Relaxed structures from a DFT study of an O vacancy near the interface of orthorhombic Hf0.5Zr0.5O2(100) on amorphous SiO2

They can include metastable forms and reference structures, such as a clean host or a free molecule. Learned potentials proposed many of the starting structures, and made any amorphous part.

A periodic cell (Hf25O173Si37Zr25, charge +1, net moment 1 μB), relaxed in r2SCAN:
260
Lattice="11.3069 0 0 0.0483 11.343 0 0 0 25.8547" pbc="T T T"
O 2.79 6.099 0.068
O 6.671 1.121 0.154
O 9.258 1.903 0.213
O 0.311 6.855 0.241
O 4.876 7.737 0.205
O 7.213 8.884 0.234
O 2.37 11 0.266
O 4.836 4.177 0.364
Zr 2.375 1.895 0.922
Zr 9.082 4.156 0.899
Hf 1.06 5.064 0.949
Hf 3.496 9.405 1.042
Zr 11.252 8.68 1.129
Zr 4.584 5.917 1.224
Hf 5.864 2.833 1.329
Zr 6.8 10.739 1.254
Hf 10.421 0.668 1.411
Hf 8.191 7.438 1.373
O 4.211 1.64 1.737
O 8.765 10.785 1.716
O 10.883 3.731 1.787
O 6.538 6.245 1.82
O 1.819 8.492 1.831
O 0.905 1.13 2.424
O 1.988 3.444 2.438
O 7.655 3.361 2.381
O 5.286 10.12 2.375
O 9.89 7.97 2.518
O 3.147 5.617 2.583
O 8.854 5.655 2.556
O 4.117 7.963 2.642
O 6.443 1.067 2.731
O 11.009 10.283 2.651
O 0.66 6.166 2.887
O 7.46 8.714 2.945
O 2.973 10.768 2.943
O 5.255 4.062 2.984
O 9.752 1.673 3.077
Zr 4.567 0.545 3.594
Zr 0.233 2.893 3.594
Zr 7.024 5.153 3.618
Zr 2.391 7.368 3.589
Zr 9.248 9.73 3.699
Hf 5.622 8.623 3.938
Hf 7.917 1.854 3.999
Hf 3.401 4.12 3.983
Hf 10.27 6.342 3.991
Hf 1.232 10.924 3.951
O 3.475 2.029 4.427
O 5.798 6.565 4.446
O 10.314 4.285 4.493
O 1.232 8.836 4.471
O 8.081 11.142 4.503
O 0.49 1.317 5.001
O 7.279 3.597 5.035
O 9.556 8.127 5.035
O 5.049 10.373 4.996
O 2.74 5.85 5.08
O 1.66 3.591 5.226
O 8.452 5.867 5.21
O 6.169 1.332 5.325
O 3.929 8.116 5.258
O 10.705 10.416 5.257
O 9.154 2.052 5.741
O 4.665 4.285 5.697
O 0.178 6.558 5.688
O 6.949 8.841 5.656
O 2.478 11.118 5.672
Zr 2.295 1.835 6.269
Zr 9.095 4.117 6.286
Zr 4.563 6.373 6.269
Zr 0.063 8.662 6.259
Zr 6.846 10.921 6.271
Hf 10.351 0.665 6.597
Hf 5.846 2.917 6.646
Hf 1.347 5.168 6.644
Hf 8.108 7.46 6.583
Hf 3.638 9.712 6.597
O 6.418 6.265 7.105
O 1.909 8.6 7.128
O 4.129 1.774 7.17
O 10.936 4.011 7.162
O 8.673 10.86 7.166
O 0.815 1.156 7.575
O 9.884 7.983 7.638
O 5.392 10.265 7.629
O 7.617 3.465 7.713
O 3.128 5.691 7.677
O 11.027 10.248 7.836
O 1.983 3.424 7.947
O 8.768 5.723 7.857
O 4.264 8.015 7.874
O 6.533 1.188 7.97
O 0.739 6.299 8.34
O 7.508 8.601 8.326
O 9.765 1.779 8.426
O 5.233 3.99 8.417
O 3.055 10.853 8.365
Zr 4.75 0.67 8.944
Zr 6.939 5.245 8.918
Zr 2.495 7.459 8.884
Zr 9.217 9.766 8.89
Zr 0.176 2.907 8.955
Hf 1.216 10.842 9.145
Hf 10.203 6.451 9.192
Hf 7.932 1.955 9.349
Hf 5.699 8.728 9.285
Hf 3.419 4.068 9.352
O 5.699 6.639 9.695
O 1.205 8.792 9.675
O 10.321 4.382 9.847
O 3.544 1.997 9.994
O 8.287 11.301 9.983
O 0.674 1.238 10.097
O 5.184 10.492 10.22
O 2.728 5.854 10.262
O 9.602 8.187 10.253
O 7.318 3.729 10.424
O 8.42 5.998 10.444
O 10.717 10.418 10.402
O 6.192 1.485 10.621
O 3.888 8.238 10.586
O 1.613 3.57 10.668
O 4.67 4.324 11.048
O 11.314 6.576 11.035
O 7.022 8.956 10.961
O 9.172 2.225 11.17
O 2.277 10.843 11.156
Zr 2.209 1.559 11.519
Zr 9.059 4.298 11.532
Zr 4.466 6.428 11.46
Zr 0.124 8.696 11.474
Hf 9.98 0.426 11.715
Zr 6.745 10.978 11.663
Hf 1.232 5.294 11.87
Hf 8.237 7.575 11.871
Hf 5.928 3.069 12.094
O 6.397 6.387 12.186
O 1.802 8.249 12.356
Hf 3.336 9.506 12.365
O 0.299 1.483 12.615
O 10.889 3.997 12.57
O 8.451 11.121 12.625
O 3.004 5.837 12.846
O 9.911 8.169 12.928
O 3.475 1.011 13.019
O 10.934 10.344 13.039
O 6.088 1.282 13.126
O 8.794 5.811 13.082
O 5.169 10.388 13.07
O 4.618 7.751 13.224
O 1.942 3.265 13.336
O 7.464 3.808 13.259
Si 0.333 2.866 13.425
O 4.596 3.484 13.581
Si 6.111 7.248 13.603
O 7.294 8.3 13.564
Si 4.815 0.496 13.778
O 0.809 5.856 13.821
Si 10.339 9.242 14.092
Si 7.801 5.141 14.201
Si 2.292 6.149 14.345
O 2.716 9.877 14.264
Si 3.24 3.551 14.403
O 6.49 6.035 14.657
O 11.117 2.603 14.896
O 0.321 8.729 14.913
O 2.935 4.922 15.195
O 9.203 9.432 15.248
O 2.546 7.448 15.254
Si 1.894 8.935 15.268
O 4.832 0.593 15.413
O 3.088 2.439 15.567
O 8.592 4.883 15.611
O 0.341 0.122 16.03
Si 11.161 1.639 16.164
Si 4.316 1.797 16.385
O 9.602 1.528 16.631
O 5.519 2.903 16.602
O 9.637 7.146 16.55
Si 9.244 8.731 16.723
O 1.79 9.495 16.836
Si 9.379 5.572 16.857
O 10.624 4.537 17.191
O 0.743 2.423 17.297
Si 0.5 10.37 17.261
O 10.442 9.521 17.518
O 7.826 8.902 17.557
O 3.777 1.435 17.881
O 7.881 3.03 17.861
Si 6.293 3.413 17.926
Si 8.851 1.79 18.007
Si 11.263 3.479 18.208
O 6.238 5 18.229
O 8.742 5.552 18.329
O 8.102 0.532 18.626
O 0.652 11.299 18.619
O 10.242 2.159 19.033
Si 7.022 8.737 18.989
O 5.704 2.607 19.186
Si 7.393 5.685 19.171
O 5.412 8.981 19.196
Si 4.302 1.825 19.377
O 0.656 4.114 19.462
O 1.11 6.763 19.515
O 7.206 7.23 19.478
Si 11.097 0.672 19.801
O 4.635 0.466 20.146
O 7.714 9.736 20.073
Si 8.326 11.203 20.105
Si 1.374 8.214 20.262
O 2.976 8.512 20.254
O 9.926 11.136 20.319
O 3.343 2.715 20.354
Si 1.084 5.388 20.373
O 7.549 4.91 20.572
Si 4.552 8.697 20.577
O 2.561 5.122 20.918
O 0.677 1.063 21.049
O 5.045 4.514 21.106
O 7.689 0.86 21.196
Si 3.57 3.976 21.397
O 5.144 7.411 21.357
O 0.093 5.548 21.635
Si 4.451 0.096 21.715
O 4.721 9.855 21.706
Si 6.505 4.589 21.77
O 0.689 8.081 21.754
O 2.973 0.494 22.159
O 6.91 3.152 22.356
Si 1.471 0.937 22.484
Si 6.994 1.556 22.472
O 5.532 0.887 22.625
Si 0.304 6.78 22.696
O 6.448 5.761 22.885
Si 5.43 7.035 22.909
O 3.447 3.73 23.001
O 1.341 2.398 23.142
O 10.299 6.842 23.625
O 0.992 11.173 23.557
O 1.561 6.529 23.655
O 4.056 6.716 23.666
O 6.138 8.257 23.729
O 7.956 1.322 23.757
Si 2.527 2.978 24.129
Si 2.76 7.079 24.606
O 3.259 1.782 24.9
O 2.626 8.605 25.109
Si 7.866 1.924 25.245
Si 10.149 6.501 25.227
Si 5.832 8.743 25.229
Si 1.045 11.224 25.177
O 1.899 3.684 25.494
O 10.665 4.861 25.485
O 7.403 3.441 25.573
O 5.174 10.178 25.598
O 0.529 1.335 25.759
O 8.606 5.942 25.786
O 9.635 8.042 25.823
O 11.128 10.353 25.821

A periodic cell (Hf25O173Si37Zr25, charge +2), relaxed in r2SCAN:
260
Lattice="11.3069 0 0 0.0483 11.343 0 0 0 25.8547" pbc="T T T"
O 9.703 8.015 0.055
O 11.23 10.241 0.074
O 6.747 1.1 0.15
O 0.414 6.851 0.221
O 4.966 7.67 0.184
O 7.282 8.873 0.243
O 9.329 1.917 0.283
O 4.873 4.141 0.364
O 2.481 10.973 0.423
Zr 9.135 4.169 0.947
Zr 2.404 1.86 0.993
Hf 1.144 5.075 1.01
Hf 3.599 9.367 1.111
Zr 4.625 5.871 1.244
Hf 5.904 2.812 1.349
Zr 11.307 8.587 1.263
Zr 6.842 10.727 1.282
Hf 10.455 0.618 1.449
Hf 8.209 7.419 1.409
O 8.799 10.767 1.744
O 4.248 1.626 1.774
O 10.945 3.762 1.821
O 6.574 6.211 1.84
O 1.91 8.467 1.85
O 7.674 3.345 2.418
O 5.313 10.099 2.397
O 0.933 1.093 2.458
O 2.016 3.393 2.48
O 3.079 5.582 2.514
O 8.883 5.632 2.577
O 9.877 7.946 2.589
O 6.477 1.044 2.739
O 4.189 7.893 2.653
O 11.028 10.25 2.71
O 0.654 6.225 2.878
O 5.253 4.09 2.969
O 7.471 8.706 2.96
O 3.02 10.729 3.031
O 9.784 1.66 3.094
Zr 4.604 0.531 3.64
Zr 0.243 2.866 3.63
Zr 7.05 5.133 3.645
Zr 2.436 7.357 3.621
Zr 9.264 9.711 3.75
Hf 7.942 1.836 4.022
Hf 3.413 4.095 3.986
Hf 10.283 6.327 4.034
Hf 5.656 8.602 3.975
Hf 1.261 10.897 3.997
O 3.501 2.013 4.454
O 10.336 4.268 4.514
O 5.824 6.547 4.468
O 1.244 8.804 4.481
O 8.091 11.127 4.527
O 0.506 1.292 5.034
O 5.07 10.35 5.036
O 7.287 3.572 5.051
O 2.766 5.818 5.059
O 9.567 8.104 5.078
O 1.675 3.567 5.238
O 8.466 5.842 5.223
O 6.174 1.311 5.332
O 3.936 8.094 5.26
O 10.722 10.389 5.285
O 4.678 4.259 5.702
O 0.204 6.535 5.701
O 6.969 8.823 5.676
O 2.486 11.095 5.717
O 9.171 2.029 5.753
Zr 2.308 1.815 6.297
Zr 9.101 4.092 6.311
Zr 4.579 6.346 6.281
Zr 0.078 8.638 6.288
Zr 6.853 10.906 6.303
Hf 10.363 0.641 6.622
Hf 8.117 7.434 6.61
Hf 3.655 9.685 6.626
Hf 5.844 2.892 6.666
Hf 1.355 5.136 6.656
O 6.429 6.232 7.112
O 1.93 8.568 7.131
O 4.136 1.744 7.198
O 10.946 3.983 7.174
O 8.682 10.835 7.181
O 0.827 1.131 7.606
O 7.617 3.436 7.722
O 3.134 5.664 7.669
O 9.897 7.954 7.657
O 5.41 10.234 7.675
O 11.037 10.219 7.838
O 8.782 5.69 7.859
O 4.282 7.982 7.873
O 6.529 1.158 7.985
O 1.991 3.396 7.954
O 0.747 6.267 8.344
O 7.514 8.559 8.344
O 9.764 1.758 8.428
O 5.23 3.963 8.428
O 3.068 10.819 8.384
Zr 6.943 5.223 8.929
Zr 2.508 7.421 8.886
Zr 9.223 9.735 8.901
Zr 4.75 0.635 8.98
Zr 0.181 2.881 8.967
Hf 10.211 6.425 9.2
Hf 1.22 10.822 9.152
Hf 5.7 8.702 9.309
Hf 7.931 1.925 9.356
Hf 3.424 4.03 9.366
O 5.689 6.608 9.696
O 1.215 8.76 9.658
O 10.331 4.359 9.862
O 3.532 1.965 10.016
O 8.289 11.273 9.988
O 0.631 1.206 10.125
O 2.724 5.812 10.262
O 9.61 8.155 10.26
O 5.148 10.457 10.286
O 7.303 3.697 10.42
O 8.415 5.977 10.423
O 10.718 10.374 10.376
O 6.19 1.448 10.644
O 3.886 8.204 10.57
O 1.591 3.528 10.66
O 11.326 6.547 11.04
O 7.022 8.94 10.969
O 4.664 4.293 11.068
O 2.254 10.822 11.131
O 9.165 2.198 11.153
Zr 2.174 1.536 11.535
Zr 9.045 4.267 11.513
Zr 4.456 6.399 11.465
Zr 0.161 8.667 11.457
Hf 9.991 0.405 11.675
Zr 6.755 10.951 11.703
Hf 1.21 5.232 11.872
Hf 8.255 7.56 11.863
Hf 5.897 3.025 12.108
O 6.397 6.385 12.172
O 1.843 8.251 12.346
Hf 3.378 9.519 12.314
O 0.255 1.453 12.641
O 10.831 3.951 12.624
O 8.485 11.085 12.621
O 2.995 5.771 12.839
O 9.926 8.174 12.927
O 3.466 0.928 12.991
O 8.782 5.804 13.017
O 11.018 10.333 12.965
O 5.196 10.36 13.128
O 6.088 1.251 13.159
O 7.436 3.796 13.23
O 4.618 7.734 13.205
O 1.883 3.236 13.296
Si 0.278 2.817 13.478
O 4.518 3.366 13.592
Si 6.114 7.244 13.588
O 7.311 8.283 13.573
Si 4.803 0.477 13.806
O 0.79 5.831 13.806
Si 10.387 9.285 14.029
Si 7.791 5.139 14.136
O 2.759 9.858 14.226
Si 2.281 6.073 14.327
Si 3.151 3.462 14.398
O 6.486 6.016 14.636
O 0.343 8.759 14.894
O 11.171 2.53 14.984
O 2.881 4.838 15.195
O 2.572 7.386 15.194
Si 1.944 8.872 15.174
O 9.282 9.639 15.171
O 4.767 0.654 15.443
O 2.824 2.306 15.505
O 8.676 4.903 15.476
O 0.436 0.188 16.34
Si 11.098 1.662 16.329
Si 4.086 1.811 16.374
O 9.516 7.289 16.364
O 5.011 3.16 16.518
Si 9.246 8.872 16.596
O 9.518 1.501 16.662
Si 9.4 5.709 16.672
O 1.887 9.371 16.762
O 10.786 4.914 17.022
O 7.464 3.087 17.241
Si 0.616 10.203 17.252
O 7.833 9.138 17.393
O 0.506 2.515 17.521
O 10.496 9.471 17.498
Si 6.013 3.63 17.685
Si 8.621 2.166 17.826
O 3.671 1.417 17.913
O 6.105 5.21 18.059
O 8.662 5.584 18.098
Si 11 3.776 18.154
O 7.922 0.977 18.673
O 9.638 3.072 18.731
Si 7.133 8.922 18.847
O 1.04 10.656 18.838
O 5.553 2.853 19.032
Si 7.336 5.822 18.951
O 5.527 9.156 19.149
Si 4.279 1.921 19.347
O 7.309 7.394 19.274
O 0.542 4.358 19.383
O 1.446 6.911 19.611
O 9.973 0.043 19.913
O 7.87 9.943 19.885
Si 8.328 0.117 19.954
Si 0.245 11.333 20.004
O 4.79 0.626 20.153
O 3.294 2.702 20.406
O 7.44 5.066 20.364
Si 1.113 5.445 20.37
O 3.163 8.88 20.391
Si 1.862 8.054 20.617
Si 4.838 8.906 20.598
O 2.545 5.101 20.977
O 5.044 4.449 21.214
O 0.897 0.452 21.287
O 7.968 0.871 21.298
O 5.227 7.526 21.315
Si 3.557 3.939 21.47
O 0.096 5.792 21.57
Si 4.727 0.252 21.73
Si 6.575 4.662 21.662
O 5.156 10.031 21.698
O 0.844 8.269 21.81
O 7.219 3.296 22.21
O 3.248 0.425 22.29
Si 7.245 1.717 22.462
O 5.738 1.145 22.599
Si 1.737 0.703 22.7
O 6.546 5.837 22.777
Si 0.344 6.878 22.758
Si 5.519 7.088 22.876
O 3.368 3.728 23.061
O 1.404 2.198 23.168
O 1.657 6.615 23.596
O 4.116 6.758 23.57
O 10.354 6.927 23.669
O 6.21 8.288 23.724
O 1.281 10.924 23.729
O 8.122 1.462 23.785
Si 2.517 2.91 24.193
Si 2.87 7.096 24.604
O 3.289 1.734 24.946
O 2.747 8.609 25.122
Si 5.902 8.722 25.247
Si 7.947 1.947 25.303
Si 10.204 6.503 25.281
Si 1.166 11.093 25.333
O 1.881 3.625 25.535
O 10.71 4.875 25.508
O 7.451 3.449 25.634
O 5.234 10.147 25.631
O 0.589 1.226 25.785
O 8.646 5.941 25.798
O 2.875 6.048 25.85

A periodic cell (Hf25O173Si37Zr25, charge +1, net moment 1 μB), relaxed in r2SCAN:
260
Lattice="11.3069 0 0 0.0483 11.343 0 0 0 25.8547" pbc="T T T"
O 9.719 8.063 0.046
O 11.275 10.262 0.137
O 6.762 1.149 0.155
O 0.436 6.91 0.155
O 5.005 7.733 0.205
O 7.307 8.919 0.216
O 9.342 1.964 0.294
O 4.86 4.176 0.374
O 2.533 11.05 0.421
Zr 2.424 1.927 0.936
Zr 9.139 4.231 0.914
Hf 1.128 5.125 0.929
Hf 3.627 9.417 1.099
Zr 4.615 5.928 1.201
Hf 5.911 2.849 1.343
Zr 11.323 8.581 1.284
Zr 6.853 10.764 1.261
Hf 10.472 0.64 1.44
Hf 8.21 7.452 1.375
O 8.807 10.8 1.743
O 4.254 1.659 1.764
O 10.945 3.825 1.804
O 6.577 6.221 1.818
O 1.934 8.525 1.85
O 0.944 1.125 2.449
O 7.687 3.38 2.408
O 5.331 10.141 2.388
O 2.025 3.434 2.454
O 3.102 5.625 2.504
O 8.887 5.667 2.556
O 4.206 7.931 2.65
O 9.86 7.976 2.582
O 6.487 1.082 2.733
O 11.028 10.273 2.728
O 0.651 6.314 2.837
O 7.469 8.729 2.948
O 5.267 4.095 2.986
O 3.034 10.759 3.044
O 9.797 1.694 3.089
Zr 4.612 0.565 3.627
Zr 0.256 2.893 3.597
Zr 7.052 5.158 3.625
Zr 2.45 7.391 3.603
Zr 9.262 9.733 3.743
Hf 7.954 1.867 4.005
Hf 3.418 4.124 3.965
Hf 10.288 6.352 4.016
Hf 5.666 8.631 3.965
Hf 1.268 10.926 3.987
O 3.502 2.04 4.448
O 10.349 4.296 4.505
O 5.832 6.571 4.465
O 1.257 8.828 4.489
O 8.099 11.156 4.525
O 0.51 1.317 5.019
O 7.298 3.596 5.044
O 2.771 5.842 5.046
O 5.08 10.374 5.027
O 9.577 8.121 5.073
O 1.677 3.591 5.227
O 8.474 5.862 5.218
O 6.177 1.335 5.325
O 3.944 8.114 5.259
O 10.724 10.406 5.29
O 4.68 4.279 5.701
O 0.211 6.55 5.693
O 6.986 8.841 5.673
O 2.49 11.114 5.72
O 9.176 2.05 5.753
Zr 2.309 1.834 6.283
Zr 9.107 4.109 6.3
Zr 4.583 6.362 6.272
Zr 0.082 8.652 6.279
Zr 6.858 10.928 6.292
Hf 10.365 0.653 6.612
Hf 1.356 5.149 6.647
Hf 8.122 7.443 6.607
Hf 3.658 9.7 6.617
Hf 5.848 2.911 6.654
O 6.435 6.24 7.113
O 1.928 8.591 7.147
O 4.141 1.757 7.194
O 10.949 3.992 7.18
O 8.683 10.843 7.187
O 0.827 1.139 7.581
O 7.621 3.445 7.716
O 3.132 5.677 7.659
O 9.901 7.955 7.659
O 5.415 10.242 7.658
O 11.036 10.222 7.837
O 8.788 5.693 7.87
O 4.281 7.99 7.872
O 6.54 1.163 7.972
O 1.999 3.4 7.953
O 0.744 6.264 8.348
O 7.515 8.56 8.348
O 9.773 1.761 8.436
O 5.233 3.968 8.427
O 3.077 10.826 8.387
Zr 6.945 5.224 8.934
Zr 2.509 7.418 8.889
Zr 9.231 9.726 8.896
Zr 4.761 0.64 8.964
Zr 0.195 2.871 8.961
Hf 1.231 10.788 9.145
Hf 10.214 6.417 9.217
Hf 7.937 1.921 9.348
Hf 5.697 8.696 9.304
Hf 3.429 4.026 9.368
O 5.678 6.605 9.693
O 1.196 8.73 9.672
O 10.358 4.345 9.908
O 3.559 1.962 10.037
O 8.302 11.262 9.999
O 0.683 1.189 10.08
O 2.712 5.799 10.257
O 9.604 8.143 10.271
O 5.168 10.457 10.258
O 7.315 3.686 10.413
O 8.42 5.954 10.443
O 10.722 10.364 10.383
O 6.199 1.437 10.621
O 3.874 8.21 10.581
O 1.596 3.5 10.67
O 7.014 8.917 10.977
O 4.672 4.298 11.058
O 11.318 6.525 11.071
O 2.233 10.78 11.132
O 9.153 2.173 11.162
Zr 2.178 1.496 11.526
Zr 9.049 4.233 11.542
Zr 4.43 6.404 11.464
Zr 0.148 8.654 11.479
Hf 9.951 0.367 11.679
Zr 6.739 10.925 11.691
Hf 1.175 5.175 11.888
Hf 8.238 7.534 11.878
Hf 5.886 2.998 12.073
O 6.374 6.383 12.164
O 1.822 8.241 12.381
Hf 3.336 9.523 12.394
O 0.259 1.398 12.571
O 8.457 11.05 12.635
O 10.797 3.851 12.733
O 2.966 5.733 12.825
O 9.907 8.143 12.946
O 3.436 0.78 13.001
O 8.751 5.766 13.042
O 10.983 10.303 12.99
O 6.056 1.212 13.124
O 5.215 10.296 13.138
O 7.401 3.762 13.216
O 4.583 7.706 13.222
O 1.883 3.15 13.307
Si 0.291 2.689 13.521
O 4.493 3.29 13.543
Si 6.085 7.22 13.592
O 7.293 8.245 13.594
Si 4.808 0.414 13.809
O 0.777 5.762 13.818
Si 7.739 5.096 14.143
Si 10.352 9.254 14.059
Si 2.271 6.009 14.328
O 2.731 9.802 14.324
Si 3.157 3.393 14.397
O 6.426 5.972 14.62
O 0.307 8.725 14.924
O 0.036 2.185 15.005
O 2.898 4.776 15.178
O 2.54 7.314 15.204
Si 1.9 8.794 15.24
O 9.243 9.628 15.189
O 4.79 0.569 15.441
O 2.887 2.247 15.516
O 8.574 4.831 15.502
O 9.367 7.25 16.289
Si 4.145 1.74 16.387
Si 11.256 1.581 16.498
O 5.14 3.035 16.5
Si 9.13 8.826 16.598
O 9.661 1.493 16.741
Si 9.338 5.675 16.658
O 0.552 0.105 16.862
O 10.753 4.921 16.921
O 1.828 9.179 16.86
O 7.554 2.949 17.392
O 7.729 9.12 17.394
O 0.655 2.651 17.487
O 10.394 9.34 17.528
Si 0.575 9.947 17.477
Si 6.086 3.519 17.715
O 3.69 1.379 17.915
Si 8.792 2.115 17.95
O 6.144 5.115 18.001
Si 11.093 3.872 18.122
O 8.676 5.576 18.121
O 8.244 0.864 18.794
O 9.79 3.112 18.768
Si 7.314 5.782 18.934
Si 7.011 8.894 18.857
O 5.541 2.81 19.061
O 5.412 9.137 19.145
O 7.192 7.348 19.222
O 0.903 9.902 19.24
O 0.606 4.612 19.265
Si 4.223 1.934 19.369
O 1.332 7.19 19.466
O 7.743 9.88 19.915
Si 0.169 0.01 19.994
Si 8.474 11.294 20.099
O 4.688 0.663 20.223
Si 1.18 5.736 20.234
O 3.206 2.788 20.329
O 7.399 5.029 20.346
Si 1.526 8.578 20.263
O 10.035 10.932 20.35
O 3.065 8.983 20.409
Si 4.689 8.921 20.601
O 2.63 5.3 20.766
O 1.044 0.264 21.274
O 7.947 0.822 21.337
O 5.013 4.4 21.255
O 5.149 7.547 21.314
Si 3.461 4.053 21.366
O 0.198 5.956 21.497
O 0.659 8.49 21.637
Si 6.545 4.646 21.66
O 5.115 10.031 21.7
Si 4.711 0.251 21.79
O 7.211 3.289 22.215
O 3.291 0.481 22.454
Si 7.25 1.706 22.473
O 5.758 1.121 22.648
Si 0.362 7.13 22.614
Si 1.727 0.635 22.694
O 6.532 5.857 22.739
Si 5.503 7.111 22.848
O 3.12 3.847 22.941
O 1.329 2.119 23.176
O 1.672 6.921 23.495
O 4.155 6.76 23.634
O 10.397 7.025 23.605
O 6.218 8.305 23.705
O 8.15 1.494 23.797
O 1.29 10.879 23.767
Si 2.418 2.953 24.11
Si 2.867 7.187 24.563
O 3.302 1.882 24.918
Si 10.217 6.581 25.198
O 2.816 8.684 25.15
Si 5.923 8.764 25.217
Si 7.965 1.99 25.302
Si 1.196 11.107 25.349
O 1.801 3.677 25.47
O 10.703 4.944 25.473
O 7.459 3.492 25.627
O 5.271 10.197 25.613
O 8.649 6.003 25.747
O 0.603 1.244 25.783
O 2.852 6.112 25.807
